Relaxed structures: amorphous SiO2/HfO2 with an oxide layer of 75% Te and 25% Al

Each slab has the added oxide between SiO2 below and HfO2 above. Learned potentials melted, quenched and relaxed it. DFT then relaxed only its middle, for up to 12 steps.

A slab (Al2Hf24O111Si24Te6), relaxed in r2SCAN:
167
Lattice="10.5 0 0 0 10.5 0 0 0 30" pbc="T T F"
O 10.183 8.895 5.415
O 0.717 1.18 5.638
O 9.416 6.224 5.686
O 10.373 3.712 5.764
O 7.665 4.291 6.036
O 4.187 0.811 6.133
Si 0.645 10.102 6.11
O 5.076 3.48 6.178
Si 9.2 7.764 6.181
O 7.568 8.087 6.235
O 2.51 2.918 6.315
Si 9.216 4.729 6.34
O 2.205 9.547 6.266
Si 0.905 2.618 6.441
O 4.89 8.663 6.588
Si 3.995 2.358 6.707
O 5.842 6.102 6.745
Si 6.223 4.49 6.784
Si 3.746 9.859 6.806
Si 6.169 7.696 7.044
O 10.27 10.38 7.443
O 9.73 7.758 7.716
O 9.373 4.705 7.97
O 0.59 2.769 8.061
O 4.166 2.169 8.327
O 6.368 3.982 8.311
O 3.679 10.112 8.427
Si 9.988 9.17 8.457
O 6.127 0.39 8.608
O 6.428 7.874 8.667
Si 10.389 3.931 8.982
Si 4.596 0.791 9.089
O 0.977 9.071 9.077
O 8.571 9.499 9.134
O 8.399 1.508 9.449
O 3.906 4.598 9.443
O 2.568 6.878 9.396
Si 7.5 0.162 9.515
O 1.168 4.772 9.48
Si 5.52 4.373 9.618
Si 2.579 5.358 9.982
Si 1.631 8 10.084
O 6.089 5.731 10.222
Si 6.66 7.232 10.185
O 9.602 3.556 10.327
O 8.23 7.179 10.549
O 5.905 3.156 10.606
O 4.329 1.111 10.658
Si 9.259 2.034 10.708
O 0.429 7.316 10.944
O 0.148 1.223 10.965
O 2.579 8.852 11.036
O 7.115 10.444 11.105
O 5.867 7.965 11.421
Si 4.929 2.328 11.589
O 2.537 5.38 11.606
Te 9.536 6.282 11.768
O 8.356 1.992 12.049
O 4.012 3.429 12.285
Si 7.233 0.886 12.431
Si 0.705 1.074 12.504
O 2.203 0.399 12.599
Si 2.572 9.277 12.572
O 5.819 1.608 12.732
Si 3.552 4.928 12.808
O 4.641 6.157 12.88
Si 5.179 7.706 12.884
O 9.268 7.617 13.014
O 4.05 8.89 13.095
O 10.189 0.057 13.234
O 0.679 2.543 13.156
O 10.237 5.09 13.506
O 1.496 8.517 13.491
Al 10.307 8.867 13.644
O 7.563 0.159 13.861
Si 10.467 3.647 14.177
O 6.076 7.965 14.215
O 3.012 4.653 14.264
O 8.969 3 14.541
O 9.677 9.024 15.285
Te 8.579 0.742 15.371
Te 2.966 0.077 15.507
O 3.274 1.892 15.511
O 0.853 3.568 15.522
Al 2.587 3.566 15.548
Te 7.436 3.879 15.636
O 7.226 2.005 16.029
Hf 6.066 8.246 16.178
O 7.859 7.29 16.52
O 7.586 10.057 16.543
O 4.957 6.745 16.648
Te 9.698 7.597 16.558
O 4.491 9.93 16.565
O 1.455 10.441 16.619
O 8.802 4.495 16.761
O 3.236 4.149 17.051
O 6.386 4.127 17.343
Hf 4.607 5.221 17.906
O 9.805 8.915 18.023
O 6.179 8.852 18.325
O 9.556 6.481 18.427
O 9.666 0.931 18.498
O 2.763 9.031 18.542
O 6.228 0.934 18.597
O 2.868 1.048 18.562
Hf 8.04 5.021 18.619
O 2.884 6.259 18.633
Hf 7.897 10.24 18.62
Te 1.116 5.126 18.654
Hf 4.503 10.157 18.727
Hf 1.125 10.318 18.665
O 6.354 6.106 18.799
O 10.001 4.052 19.212
O 4.649 3.465 19.564
O 7.787 3.434 19.838
O 1.928 3.911 19.79
Hf 9.633 2.251 20.033
Hf 2.984 2.33 20.057
Hf 6.185 2.294 20.052
Hf 6.237 7.57 20.083
Hf 2.855 7.665 20.059
Hf 9.712 7.697 20.055
O 8.033 8.84 20.076
O 0.887 8.89 20.164
O 0.935 6.278 20.319
O 4.569 8.854 20.273
O 0.998 1.233 20.386
O 8.015 0.997 20.502
O 4.545 0.989 20.557
O 8.123 6.279 20.556
O 4.518 6.387 20.596
O 2.775 2.193 22.169
O 6.274 2.191 22.17
O 9.781 2.195 22.171
O 2.773 7.443 22.168
O 6.278 7.439 22.166
O 9.785 7.445 22.169
O 2.771 4.915 22.366
O 6.274 4.913 22.363
O 9.775 4.916 22.362
O 2.776 10.166 22.369
O 6.275 10.163 22.363
O 9.777 10.166 22.368
Hf 4.522 6.027 22.648
Hf 1.026 0.781 22.655
Hf 4.524 0.779 22.654
Hf 8.024 0.777 22.655
Hf 1.024 6.032 22.652
Hf 8.023 6.028 22.65
Hf 2.771 3.443 23.755
Hf 6.271 3.441 23.754
Hf 9.774 3.445 23.755
Hf 2.775 8.691 23.755
Hf 6.275 8.689 23.752
Hf 9.778 8.694 23.756
O 4.523 2.146 24.128
O 8.02 2.146 24.126
O 1.025 2.151 24.128
O 1.025 7.399 24.128
O 4.526 7.394 24.121
O 8.025 7.396 24.121
O 1.021 4.593 24.181
O 4.523 4.587 24.176
O 8.023 4.589 24.177
O 1.027 9.841 24.185
O 4.527 9.836 24.179
O 8.023 9.838 24.18

A slab (Al2Hf24O111Si24Te6), relaxed in r2SCAN:
167
Lattice="10.5 0 0 0 10.5 0 0 0 30" pbc="T T F"
O 1.71 0.561 5.366
O 2.025 3.406 5.494
O 9.518 6.581 5.746
O 8.828 3.955 5.805
O 2.77 6.049 5.756
O 10.242 9.147 5.84
O 4.935 7.755 5.869
O 2.35 8.626 5.874
Si 1.447 2 6.087
O 10.325 1.927 6.21
Si 1.227 9.735 6.209
O 7.623 1.511 6.314
Si 3.375 7.465 6.324
O 7.717 8.217 6.42
Si 2.111 4.739 6.47
Si 9.323 7.994 6.528
Si 8.882 2.516 6.582
Si 9.522 5.212 6.588
Si 6.15 8.318 6.84
O 5.924 9.937 6.933
O 0.576 4.932 6.968
Si 6.875 0.625 7.481
O 2.175 1.933 7.544
O 3.033 4.495 7.765
O 1.116 10.161 7.799
O 3.365 7.484 7.95
O 8.635 5.38 7.956
O 9.944 7.774 8.034
O 8.842 2.826 8.179
O 5.944 7.46 8.22
O 8.086 10.448 8.326
O 5.98 1.523 8.473
Si 1.67 0.915 8.697
Si 8.258 4.146 8.931
Si 4.543 7.228 9.039
O 6.67 3.954 9.154
Si 3.401 4.407 9.33
O 2.837 0.277 9.597
Si 5.837 2.651 9.623
Si 10.159 7.974 9.62
O 0.77 1.82 9.718
O 4.307 3.111 9.674
O 4.244 5.759 9.669
Si 8.28 10.272 9.905
O 1.201 7.832 10.12
O 9.627 9.433 10.087
O 4.594 8.297 10.245
O 2.1 4.103 10.263
O 8.926 4.254 10.376
O 6.855 9.665 10.424
O 9.254 6.992 10.558
O 8.581 1.149 10.688
Si 1.374 2.785 10.912
O 6.282 2.154 11.115
Si 2.919 0.302 11.215
Si 5.449 9.301 11.165
O 4.491 0.07 11.52
O 2.407 1.78 11.717
Si 1.661 8.043 11.696
Si 7.627 1.631 11.902
O 0.265 3.352 11.935
Si 9.294 4.044 11.927
O 2.014 9.636 11.879
Si 9.376 7.063 12.189
O 2.88 7.155 12.167
O 8.284 2.941 12.615
O 0.348 7.633 12.579
O 5.872 8.72 12.613
O 9.213 5.497 12.671
O 8.371 8.161 12.835
O 7.451 0.347 12.893
O 5.179 5.391 12.928
Te 4.495 3.674 13.337
Si 7.25 9.24 13.332
Al 3.656 6.255 13.41
O 2.903 4.62 13.735
O 3.788 7.072 14.936
O 7.083 9.229 14.911
O 5.193 3.313 15.019
Te 4.291 9.241 15.716
O 0.076 2.966 16.068
Te 10.471 6.495 16.063
O 8.406 6.772 16.161
O 0.104 8.341 16.374
Te 8.957 2.129 16.533
O 7.939 3.692 16.651
O 5.367 8.019 16.726
Hf 7.447 8.422 16.738
O 2.807 8.698 16.7
Hf 3.753 6.404 16.884
O 4.856 0.078 16.972
Te 1.85 2.373 17.004
O 1.715 6.068 16.959
O 1.063 0.663 17.056
O 3.553 4.345 17.053
O 5.87 5.325 17.143
Te 5.239 3.524 17.217
O 8.231 9.932 17.605
O 9.94 5.552 17.694
Hf 7.909 5.392 17.914
Hf 1.163 9.362 17.942
O 9.269 1.898 18.392
O 3.289 1.813 18.474
O 1.183 3.276 18.518
O 7.246 7.255 18.497
O 3.297 6.876 18.743
O 0.361 7.674 18.844
Hf 4.715 0.368 18.966
O 6.686 1.121 19.036
Hf 1.246 5.737 19.14
Al 8.5 0.315 19.166
O 5.121 3.6 19.236
O 2.785 9.637 19.258
O 10.355 10.142 19.395
O 7.714 4.189 19.451
O 5.23 9.213 19.911
Hf 10.299 2.823 20.185
O 10.383 4.721 20.175
O 2.665 4.76 20.155
Hf 6.707 2.706 20.302
Hf 3.195 2.962 20.268
Hf 3.448 8.011 20.334
O 8.15 9.467 20.321
Hf 6.795 7.943 20.372
Hf 9.99 8.419 20.463
O 4.861 1.648 20.814
O 8.564 1.743 20.773
O 1.5 1.94 20.833
O 5.096 6.896 20.9
O 8.577 6.996 20.861
O 1.55 7.161 20.856
O 3.274 2.918 22.492
O 6.774 2.925 22.497
O 10.268 2.922 22.486
O 3.283 8.166 22.487
O 6.79 8.173 22.491
O 10.273 8.168 22.482
O 3.281 0.391 22.679
O 6.779 0.395 22.686
O 10.276 0.394 22.676
O 3.279 5.639 22.688
O 6.778 5.646 22.694
O 10.278 5.64 22.683
Hf 1.527 1.506 22.965
Hf 5.029 1.51 22.977
Hf 8.527 1.514 22.971
Hf 1.528 6.753 22.969
Hf 5.029 6.758 22.976
Hf 8.531 6.761 22.973
Hf 3.275 4.168 24.079
Hf 6.776 4.175 24.083
Hf 10.275 4.169 24.075
Hf 3.281 9.42 24.07
Hf 6.784 9.423 24.076
Hf 10.279 9.422 24.066
O 1.52 2.873 24.44
O 8.527 2.88 24.449
O 1.529 8.125 24.435
O 5.034 8.126 24.446
O 8.539 8.129 24.448
O 1.53 0.067 24.49
O 5.029 0.067 24.5
O 8.532 0.073 24.497
O 5.022 2.876 24.453
O 1.526 5.316 24.503
O 5.023 5.319 24.508
O 8.528 5.323 24.504

A slab (Al2Hf24O111Si24Te6), relaxed in r2SCAN:
167
Lattice="10.5 0 0 0 10.5 0 0 0 30" pbc="T T F"
O 8.546 9.016 5.272
O 9.991 1.163 5.469
O 8.214 6.169 5.502
O 1.482 3.083 5.898
O 9.409 3.753 5.915
Si 7.879 7.685 6.036
Si 9.007 10.452 6.024
O 6.736 4.058 6.098
O 7.59 0.715 6.241
O 2.165 5.665 6.181
O 6.249 7.796 6.191
Si 10.462 2.546 6.258
Si 8.198 4.75 6.345
O 4.088 3.887 6.518
O 3.49 7.952 6.485
Si 2.477 4.132 6.666
O 5.176 10.099 6.707
Si 4.969 8.501 6.929
Si 5.566 3.624 7.147
Si 2.273 7.023 7.079
O 0.841 7.789 7.128
Si 6.334 0.602 7.259
O 9.816 9.944 7.349
O 5.664 2.043 7.459
O 8.616 7.689 7.474
O 10.492 2.224 7.841
Si 10.016 8.405 7.85
O 8.33 4.993 7.962
O 2.137 4.033 8.251
O 5.89 4.426 8.545
O 4.992 8.235 8.518
O 6.987 0.029 8.624
O 2.608 6.528 8.604
Si 7.31 4.896 9.226
Si 0.051 1.663 9.342
Si 2.332 5.152 9.41
O 10.079 8.267 9.438
O 1.012 0.38 9.551
O 9.011 1.416 9.75
O 2.594 8.957 9.771
Si 4.163 8.518 9.859
Si 7.68 0.53 9.995
O 7.168 6.273 10.088
O 7.918 3.85 10.328
O 3.558 4.691 10.347
O 0.754 2.678 10.368
O 1.018 5.224 10.399
O 6.53 1.405 10.715
O 4.896 9.714 10.692
Si 1.678 9.943 10.697
O 4.237 7.211 10.783
O 8.264 9.753 10.81
Si 9.531 8.731 10.89
Si 0.789 3.92 11.369
O 0.405 9.333 11.539
Si 7.536 6.628 11.652
O 8.912 7.486 11.713
O 2.709 0.083 11.817
Si 8.257 3.847 11.935
Si 3.694 4.368 11.931
O 4.852 3.226 12.004
Si 5.959 2.035 12.098
Si 4.253 10.084 12.148
O 9.884 3.808 12.188
O 2.148 3.837 12.322
Si 4.674 7.201 12.34
O 6.294 7.325 12.403
O 7.778 5.274 12.493
O 7.366 2.691 12.693
O 5.166 0.771 12.806
O 4.117 5.713 12.78
O 4.189 8.654 12.975
O 1.802 7.559 14.562
O 3.468 2.981 14.755
Te 1.639 2.62 14.906
O 1.04 4.434 14.902
O 5.756 4.195 15.284
O 8.829 4.736 15.302
O 4.376 6.976 15.813
Te 10.422 5.705 15.868
O 8.821 0.36 16.035
Al 7.282 4.544 16.069
Te 2.675 7.803 16.121
Te 9.284 2.135 16.41
Te 4.274 3.898 16.4
O 1.698 2.34 16.729
O 7.533 2.828 16.761
O 1.832 6.238 16.917
Al 5.726 7.321 16.883
O 6.801 5.916 17.048
O 6.466 8.869 16.99
O 4.867 2.274 17.106
Te 9.447 9.201 17.143
O 0.63 10.011 17.371
O 10.323 4.922 17.557
O 9.816 2.03 18.159
Hf 6.246 2.518 18.637
O 5.171 4.304 18.579
O 5.134 7.332 18.616
O 10.26 7.968 18.563
O 8.497 10.077 18.582
O 2.605 4.031 18.729
O 2.796 0.456 18.879
Hf 1.459 2.19 18.891
O 5.881 0.583 19.011
O 7.664 4.036 19.047
Hf 1.305 5.626 19.008
Hf 6.517 9.161 18.965
O 7.689 7.446 19.055
O 2.315 7.539 19.097
Hf 6.547 5.764 19.269
Hf 1.3 9.391 19.368
O 0.422 3.627 19.854
O 0.483 0.784 19.952
O 10.273 5.921 20.288
Hf 4.121 0.561 20.375
O 5.168 2.454 20.392
Hf 3.872 4.056 20.371
Hf 3.875 7.491 20.394
Hf 9.153 7.561 20.411
O 5.051 9.17 20.419
Hf 9.126 0.377 20.469
Hf 9.116 4.075 20.451
O 5.085 5.781 20.683
O 8.211 2.179 20.807
O 2.669 2.277 20.785
O 2.532 5.683 20.821
O 10.364 9.137 20.794
O 7.849 5.753 20.933
O 2.647 9.307 20.925
O 7.776 9.315 20.887
O 3.78 0.496 22.532
O 9.032 0.498 22.541
O 3.779 4 22.534
O 9.029 4.001 22.541
O 3.781 7.498 22.533
O 9.031 7.497 22.54
O 1.252 0.503 22.732
O 6.504 0.505 22.732
O 1.251 4.003 22.729
O 6.503 4.004 22.733
O 1.253 7.502 22.731
O 6.505 7.504 22.734
Hf 2.366 2.254 23.017
Hf 7.618 2.254 23.024
Hf 2.367 5.753 23.017
Hf 7.619 5.754 23.026
Hf 2.368 9.253 23.018
Hf 7.62 9.254 23.025
Hf 5.031 0.502 24.118
Hf 10.284 0.502 24.124
Hf 5.031 4.003 24.118
Hf 10.284 4.002 24.123
Hf 5.031 7.503 24.119
Hf 10.284 7.502 24.123
O 0.93 2.254 24.545
O 3.737 2.251 24.488
O 6.178 2.253 24.546
O 8.988 2.254 24.497
O 0.931 5.752 24.544
O 3.739 5.754 24.489
O 6.178 5.752 24.546
O 8.989 5.754 24.5
O 8.99 9.25 24.498
O 0.93 9.254 24.544
O 3.738 9.251 24.491
O 6.178 9.255 24.545

A slab (Al2Hf24O111Si24Te6), relaxed in r2SCAN:
167
Lattice="10.5 0 0 0 10.5 0 0 0 30" pbc="T T F"
O 1.194 2.421 5.297
O 9.444 0.815 5.656
O 3.773 2.955 5.722
O 1.853 4.984 5.679
O 1.628 7.661 5.775
O 5.391 8.342 5.931
Si 2.246 3.444 6.015
O 3.962 6.274 6.001
O 7.312 9.922 5.956
O 5.031 0.62 6.071
Si 0.433 1.247 6.119
O 1.341 10.381 6.076
O 9.752 8.802 6.245
Si 2.404 6.354 6.37
O 6.418 5.698 6.502
Si 0.856 8.887 6.513
Si 5.823 9.786 6.544
Si 8.786 10.09 6.508
Si 4.861 2.137 6.629
O 6.269 3.005 6.641
Si 5.295 6.881 6.644
Si 6.443 4.4 7.494
O 0.125 1.775 7.622
O 2.088 3.343 7.614
O 2.34 6.485 7.999
O 1.108 8.76 8.111
O 8.699 10.322 8.124
O 4.353 1.982 8.18
O 5.27 7.155 8.246
O 5.719 9.681 8.173
O 5.158 4.375 8.489
O 7.704 4.504 8.525
Si 0.986 2.712 8.602
Si 1.553 7.498 9.012
Si 5.941 8.342 9.102
O 0.121 3.906 9.249
O 7.56 8.274 9.304
Si 4.652 3.106 9.35
Si 8.941 4.019 9.547
Si 8.307 9.705 9.547
O 1.534 1.84 9.802
O 0.378 6.825 9.89
O 7.235 0.257 10.141
O 2.623 8.143 10.064
O 8.453 2.606 10.179
O 5.814 2.504 10.301
O 3.5 3.717 10.298
O 5.334 8.324 10.583
O 9.54 9.532 10.551
Si 7.176 1.753 10.716
O 9.128 5.11 10.722
Si 0.059 5.821 11.135
O 2.753 0.164 11.178
Si 1.697 1.382 11.331
O 1.414 4.96 11.392
Si 2.524 9.073 11.383
Si 2.738 4.077 11.695
O 0.321 0.826 11.972
O 1.077 8.84 12.044
Si 10.249 9.787 11.992
O 2.249 2.611 12.24
Si 5.196 8.361 12.191
O 7.219 1.532 12.316
O 3.635 8.694 12.482
O 10.103 6.402 12.591
O 3.7 4.846 12.734
O 6.175 9.518 12.746
O 5.371 6.92 12.899
O 9.357 9.444 13.241
Si 6.396 0.536 13.296
O 4.928 1.268 13.451
Te 8.824 5.446 13.762
Si 4.391 5.913 13.772
O 3.171 6.702 14.552
O 8.369 7.056 14.588
Al 9.488 8.431 14.644
O 7.191 0.499 14.688
O 10.017 4.705 14.922
O 5.325 5.206 14.866
Te 3.821 0.973 14.976
O 0.551 7.721 14.996
Te 2.312 8.226 15.35
O 4.51 9.85 15.453
O 8.953 9.372 16.011
O 4.832 1.97 16.155
Te 7.171 9.889 16.248
Te 5.489 5.847 16.833
O 6.995 4.802 17.023
Te 10.481 5.475 17.1
O 2.377 7.67 17.093
O 1.533 4.452 17.181
O 7.438 0.837 17.32
O 4.288 4.524 17.34
Al 4.72 2.863 17.633
O 9.424 4.173 17.857
O 3.401 2.432 18.719
O 5.988 2.746 18.844
O 0.683 6.142 18.933
O 5.938 6.292 18.946
Hf 7.661 4.306 19.044
O 3.409 9.664 19.02
O 8.519 6.243 19.098
O 6.159 9.501 19.118
O 8.657 9.451 19.091
O 0.931 9.659 19.064
O 0.941 2.478 19.217
Hf 2.133 4.298 19.218
O 3.185 6.097 19.209
O 8.462 2.463 19.26
Hf 2.261 7.931 19.287
Hf 7.551 0.675 19.402
Hf 2.179 0.808 19.497
Hf 7.455 7.859 19.605
Hf 4.901 2.628 20.622
Hf 10.006 2.578 20.612
Hf 4.718 6.046 20.587
Hf 10 6.095 20.628
Hf 10.111 9.533 20.602
Hf 4.779 9.617 20.577
O 3.664 4.196 20.669
O 8.949 4.364 20.746
O 3.697 0.919 20.844
O 3.696 7.892 20.784
O 9.004 0.737 20.869
O 6.221 4.35 20.948
O 6.238 0.887 20.987
O 0.981 4.423 20.959
O 0.993 7.806 20.967
O 8.917 7.839 21.023
O 0.999 0.758 21.114
O 6.172 7.785 21.115
O 5.089 2.584 22.717
O 10.339 2.586 22.715
O 5.088 6.087 22.716
O 10.337 6.088 22.714
O 5.087 9.585 22.714
O 10.338 9.588 22.714
O 2.367 2.579 22.912
O 7.616 2.58 22.912
O 2.366 6.077 22.911
O 7.617 6.078 22.913
O 2.366 9.579 22.911
O 7.616 9.579 22.91
Hf 1.253 0.829 23.2
Hf 6.503 0.828 23.199
Hf 1.254 4.329 23.199
Hf 6.504 4.33 23.201
Hf 1.254 7.829 23.197
Hf 6.503 7.829 23.2
Hf 3.839 2.578 24.301
Hf 9.09 2.579 24.301
Hf 3.838 6.078 24.3
Hf 9.09 6.079 24.299
Hf 3.839 9.577 24.299
Hf 9.089 9.579 24.3
O 2.694 0.828 24.725
O 5.135 0.83 24.672
O 7.944 0.829 24.724
O 10.385 0.833 24.673
O 2.693 4.327 24.726
O 5.134 4.333 24.672
O 7.944 4.329 24.728
O 10.385 4.334 24.67
O 2.694 7.827 24.724
O 5.134 7.833 24.672
O 7.945 7.829 24.725
O 10.385 7.834 24.67

A slab (Al2Hf24O111Si24Te6), relaxed in r2SCAN:
167
Lattice="10.5 0 0 0 10.5 0 0 0 30" pbc="T T F"
O 4.05 3.231 5.475
O 6.595 4.036 5.548
O 1.349 4.02 5.728
O 7.47 6.649 5.738
O 6.12 1.372 5.885
O 5.039 7.69 5.893
O 3.249 5.728 5.958
Si 5.555 2.891 6.06
O 9.084 4.483 6.146
O 6.96 9.418 6.095
Si 2.902 4.169 6.208
Si 7.578 5.099 6.312
Si 6.583 7.89 6.375
O 8.576 0.774 6.566
Si 0.034 3.964 6.712
Si 3.808 7.034 6.722
Si 7.029 0.372 6.821
O 2.605 8.134 6.832
O 0.008 2.388 7.1
O 0.534 10.145 7.064
Si 9.966 0.881 7.377
O 5.448 2.96 7.666
Si 1.488 8.949 7.718
O 2.979 3.756 7.799
O 6.995 5.216 7.847
O 0.316 5.029 7.904
O 6.71 7.757 7.999
O 4.504 6.445 8.096
O 0.514 7.755 8.274
O 6.599 0.377 8.445
Si 4.164 3.02 8.623
Si 6.077 6.374 8.566
O 2.411 9.719 8.803
O 9.461 0.794 8.906
Si 0.559 6.25 8.915
O 3.743 1.508 9.032
O 1.995 6.322 9.676
Si 2.693 0.471 9.798
O 4.593 3.958 9.871
O 1.336 1.35 9.99
O 9.965 5.714 10.008
Si 6.521 10.48 10.003
O 5.989 6.2 10.149
Si 10.24 1.366 10.262
O 5.322 9.47 10.428
O 7.82 9.675 10.535
O 9.767 2.922 10.63
O 6.289 1.416 10.796
Si 5.05 5.114 10.9
Si 10.223 4.436 11.033
O 1.364 4.355 11.204
Si 2.13 5.817 11.206
O 3.117 10.265 11.226
O 9.923 0.286 11.43
O 3.684 5.707 11.576
O 9.63 8.016 11.555
Si 8.957 9.497 11.647
Si 4.495 9.575 11.853
O 4.044 2.444 12.015
O 6.019 4.636 12.077
Si 5.495 1.671 12.195
O 9.631 5.221 12.35
O 1.283 6.726 12.266
Si 10.144 6.794 12.53
O 5.197 0.219 12.787
O 4.663 8.331 12.865
O 1.304 1.885 13.066
O 8.32 9.576 13.171
O 6.365 2.443 13.316
Te 2.773 3.14 13.315
Si 6.016 4.02 13.565
O 9.7 7.189 14.044
O 0.461 9.439 14.03
O 4.535 4.213 14.216
O 2.919 9.897 14.419
Al 5.483 8.361 14.504
O 7.104 4.607 14.556
Hf 1.438 0.737 14.692
O 3.19 2.029 14.746
O 6.736 7.179 14.737
Te 9.28 8.983 14.713
Te 2.465 8.165 15.041
O 9.836 0.784 15.224
O 6.33 9.723 15.368
Si 6.834 5.833 15.616
O 4.201 7.962 15.641
Te 5.753 0.882 16.01
O 5.377 5.576 16.412
O 1.277 1.889 16.457
Te 4.171 4.105 16.503
O 7.391 1.645 16.592
Te 9.829 2.129 16.591
O 2.665 5.186 16.556
O 1.685 8.954 16.569
O 7.896 5.681 16.77
O 5.319 0.668 17.848
O 10.087 0.984 18.061
O 5.851 3.69 18.337
O 3.216 3.532 18.434
O 0.629 3.674 18.398
O 0.721 7.025 18.409
O 8.38 3.533 18.532
O 3.233 7.108 18.529
O 2.697 0.152 18.553
O 6.096 7.308 18.602
O 8.454 7.379 18.631
Hf 1.94 8.688 18.612
Hf 7.043 1.935 18.747
Hf 1.865 5.382 18.738
Hf 7.193 5.527 18.675
Hf 1.735 1.949 18.791
O 7.766 10.409 18.756
Al 7.194 8.699 19.157
O 0.317 9.13 19.762
Hf 4.309 0.186 19.947
Hf 9.446 0.159 19.976
Hf 4.55 3.677 20.018
Hf 9.753 3.658 20.007
Hf 4.607 7.227 19.98
Hf 9.824 7.186 19.975
O 5.619 9.152 20.039
O 5.584 1.834 20.156
O 0.401 5.373 20.223
O 5.623 5.414 20.16
O 0.373 1.837 20.251
O 3.06 1.948 20.425
O 8.305 1.899 20.443
O 3.083 5.3 20.4
O 8.383 5.408 20.377
O 3.103 8.891 20.413
O 8.377 8.869 20.564
O 4.245 0.156 22.114
O 9.494 0.157 22.108
O 4.242 3.653 22.115
O 9.492 3.654 22.11
O 4.24 7.151 22.109
O 9.489 7.152 22.103
O 1.715 0.156 22.308
O 6.962 0.152 22.305
O 1.712 3.654 22.309
O 6.961 3.651 22.308
O 1.709 7.154 22.298
O 6.96 7.153 22.297
Hf 2.829 1.905 22.599
Hf 8.078 1.903 22.592
Hf 2.826 5.405 22.593
Hf 8.076 5.403 22.587
Hf 2.826 8.903 22.59
Hf 8.076 8.902 22.585
Hf 0.239 0.152 23.696
Hf 5.49 0.15 23.7
Hf 0.237 3.654 23.698
Hf 5.49 3.652 23.7
Hf 0.237 7.153 23.69
Hf 5.489 7.151 23.693
O 1.383 1.904 24.123
O 4.192 1.906 24.079
O 6.635 1.9 24.119
O 9.44 1.905 24.07
O 1.382 5.406 24.117
O 4.19 5.406 24.07
O 6.634 5.404 24.114
O 9.439 5.408 24.066
O 1.384 8.9 24.115
O 4.192 8.901 24.065
O 6.635 8.899 24.115
O 9.441 8.904 24.06
